Relaxed point defects in N25Zr35Al12 (C2/m)

Each is one defect in a periodic cell, named by the atoms that it adds and removes. Nearby atoms may have rearranged, and its site needn't be the most stable one. Unless it was free, the lattice is the bulk crystal's, which may come from another functional.

One Al vacancy (Al35N75Zr105), relaxed in PBEsol:
215
Lattice="0 9.6341 0 -13.9361 -4.8171 0.0034 -17.6591 -14.4512 22.4584" pbc="T T T"
N -11.142 -3.215 0.031
N -8.363 -1.609 0.015
N -11.142 -0.004 0.031
N -8.37 1.6 0.018
N -11.145 3.208 0.036
N -0.004 3.208 -0.001
N -8.37 4.815 0.018
N -0.002 6.42 0.002
N -0.002 9.629 0.002
Zr -4.643 -1.609 1.345
Zr -1.86 0.001 1.329
Zr -4.65 1.603 1.338
Zr -7.434 3.208 1.35
Zr -1.871 3.208 1.33
Zr -4.65 4.813 1.338
Zr -1.86 6.415 1.329
Zr -13.004 -3.216 1.367
Zr -10.212 -1.609 1.388
Zr -13.004 -0.003 1.368
Zr -7.419 -0.004 1.355
Zr -10.221 1.603 1.394
Zr -13.01 3.208 1.38
Zr -10.221 4.813 1.394
Zr -7.42 6.419 1.355
N -14.886 -3.211 2.599
N -12.062 -1.609 2.633
N -6.466 -1.609 2.642
N -14.886 -0.007 2.599
N -3.709 0.007 2.612
N -6.487 1.589 2.632
N -14.874 3.208 2.608
N -3.72 3.208 2.62
N -6.487 4.826 2.632
N -3.709 6.409 2.612
N -12.082 -4.819 2.656
N -9.287 -3.212 2.665
N -9.287 -0.006 2.665
N -12.083 1.601 2.656
N -9.313 3.208 2.676
Zr -16.713 -6.426 3.89
Zr -13.987 -4.801 3.892
Zr -16.735 -3.208 3.909
Zr -5.539 -3.225 3.923
Zr -13.955 -1.609 3.851
Zr -8.306 -1.609 3.895
Zr -16.735 -0.01 3.909
Zr -5.539 0.007 3.923
Zr -13.987 1.583 3.892
Zr -8.333 1.603 3.888
Zr -5.58 3.208 3.863
Zr -8.333 4.813 3.888
Zr -11.144 -3.206 3.98
Zr -11.144 -0.012 3.98
Zr -11.178 3.208 4.004
Al -16.754 -7.992 6.262
Al -14.461 -6.426 6.256
Al -16.754 -4.861 6.262
Al -9.87 -4.891 6.271
Al -12.441 -4.558 6.258
Al -7.418 -3.281 6.274
Al -18.72 -3.026 6.277
Al -14.887 -2.983 6.259
Al -12.4 -1.609 6.258
Al -9.817 -1.609 6.271
Al -5.07 -1.609 6.277
Al -18.719 -0.193 6.277
Al -14.887 -0.235 6.26
Al -7.418 0.062 6.274
Al -12.441 1.34 6.258
Al -9.87 1.672 6.27
Al -7.379 3.208 6.274
Zr -11.182 -6.426 8.492
Zr -11.141 -3.209 8.521
Zr -11.141 -0.01 8.521
Zr -19.486 -8.046 8.604
Zr -16.731 -6.426 8.613
Zr -19.486 -4.806 8.604
Zr -13.992 -4.801 8.602
Zr -8.331 -4.823 8.637
Zr -16.747 -3.202 8.591
Zr -13.953 -1.609 8.645
Zr -8.303 -1.61 8.628
Zr -16.747 -0.017 8.591
Zr -13.992 1.582 8.601
Zr -8.331 1.605 8.637
Zr -19.522 -1.609 8.661
N -17.653 -8.042 9.937
N -20.417 -6.426 9.944
N -14.873 -6.426 9.92
N -9.306 -6.427 9.895
N -17.653 -4.811 9.937
N -12.082 -4.819 9.878
N -14.878 -3.212 9.929
N -9.282 -3.213 9.902
N -17.664 -1.609 9.939
N -12.059 -1.609 9.9
N -14.878 -0.007 9.929
N -9.282 -0.006 9.902
N -12.082 1.6 9.878
N -20.434 -9.628 9.957
N -20.434 -3.225 9.957
Zr -18.588 -9.638 11.244
Zr -15.794 -8.036 11.218
Zr -18.587 -6.427 11.241
Zr -13.003 -6.427 11.18
Zr -15.794 -4.817 11.218
Zr -10.229 -4.822 11.178
Zr -18.588 -3.215 11.244
Zr -12.998 -3.216 11.195
Zr -15.8 -1.609 11.216
Zr -10.22 -1.609 11.185
Zr -12.998 -0.003 11.195
Zr -10.229 1.603 11.178
Zr -21.363 -11.244 11.267
Zr -21.354 -8.032 11.262
Zr -21.354 -4.821 11.262
N -16.715 -9.638 12.513
N -13.931 -8.031 12.492
N -16.713 -6.426 12.511
N -11.167 -6.426 12.487
N -13.93 -4.822 12.492
N -16.715 -3.215 12.513
N -11.162 -3.215 12.493
N -13.931 -1.609 12.496
N -11.162 -0.004 12.493
N -19.515 -11.244 12.566
N -22.3 -9.637 12.551
N -19.508 -8.03 12.564
N -22.293 -6.426 12.554
N -19.508 -4.823 12.564
N -22.3 -3.216 12.551
Zr -23.279 -11.244 13.82
Zr -14.853 -9.638 13.847
Zr -23.278 -8.033 13.822
Zr -17.612 -8.032 13.833
Zr -12.103 -8.031 13.829
Zr -14.854 -6.426 13.845
Zr -23.278 -4.82 13.822
Zr -17.612 -4.821 13.833
Zr -12.103 -4.822 13.829
Zr -14.853 -3.215 13.847
Zr -17.612 -1.609 13.834
Zr -12.101 -1.609 13.833
Zr -20.441 -9.637 13.949
Zr -20.44 -6.426 13.949
Zr -20.441 -3.216 13.949
Al -26.449 -14.454 16.178
Al -24.103 -12.848 16.18
Al -26.448 -11.243 16.177
Al -21.743 -11.243 16.184
Al -19.19 -11.244 16.198
Al -24.103 -9.639 16.18
Al -16.922 -9.638 16.199
Al -26.449 -8.033 16.178
Al -21.741 -8.031 16.185
Al -19.189 -8.032 16.197
Al -14.698 -8.031 16.195
Al -24.104 -6.426 16.18
Al -16.922 -6.426 16.198
Al -21.741 -4.822 16.185
Al -19.189 -4.821 16.197
Al -14.698 -4.822 16.195
Al -16.922 -3.215 16.199
Al -14.697 -1.609 16.195
Zr -20.445 -12.849 18.468
Zr -20.445 -9.637 18.468
Zr -20.445 -6.426 18.468
Zr -23.283 -14.455 18.57
Zr -26.053 -12.849 18.557
Zr -23.283 -11.243 18.572
Zr -17.62 -11.243 18.586
Zr -26.053 -9.638 18.557
Zr -14.873 -9.637 18.568
Zr -23.283 -8.032 18.57
Zr -17.618 -8.032 18.585
Zr -26.053 -6.426 18.557
Zr -14.873 -6.426 18.568
Zr -17.618 -4.821 18.585
Zr -14.873 -3.215 18.568
N -25.118 -14.455 19.841
N -22.3 -12.849 19.795
N -25.118 -11.243 19.843
N -19.523 -11.243 19.815
N -22.3 -9.637 19.795
N -25.118 -8.032 19.841
N -19.523 -8.032 19.815
N -22.299 -6.426 19.795
N -19.523 -4.82 19.815
N -27.879 -16.06 19.874
N -27.879 -12.848 19.875
N -16.716 -12.849 19.871
N -27.879 -9.639 19.875
N -16.716 -9.638 19.871
N -16.717 -6.426 19.871
Zr -29.736 -16.06 21.139
Zr -24.166 -16.06 21.113
Zr -26.945 -14.454 21.133
Zr -21.379 -14.454 21.074
Zr -24.168 -12.85 21.115
Zr -29.738 -12.849 21.141
Zr -18.593 -12.849 21.093
Zr -26.945 -11.243 21.134
Zr -21.379 -11.243 21.073
Zr -29.738 -9.638 21.141
Zr -24.168 -9.636 21.115
Zr -18.593 -9.638 21.093
Zr -26.945 -8.032 21.133
Zr -21.379 -8.033 21.074
Zr -18.593 -6.426 21.093
N -23.225 -14.458 22.449
N -20.456 -12.851 22.432
N -23.231 -11.243 22.447
N -20.456 -9.636 22.432
N -23.225 -8.028 22.449
N -20.453 -6.426 22.432
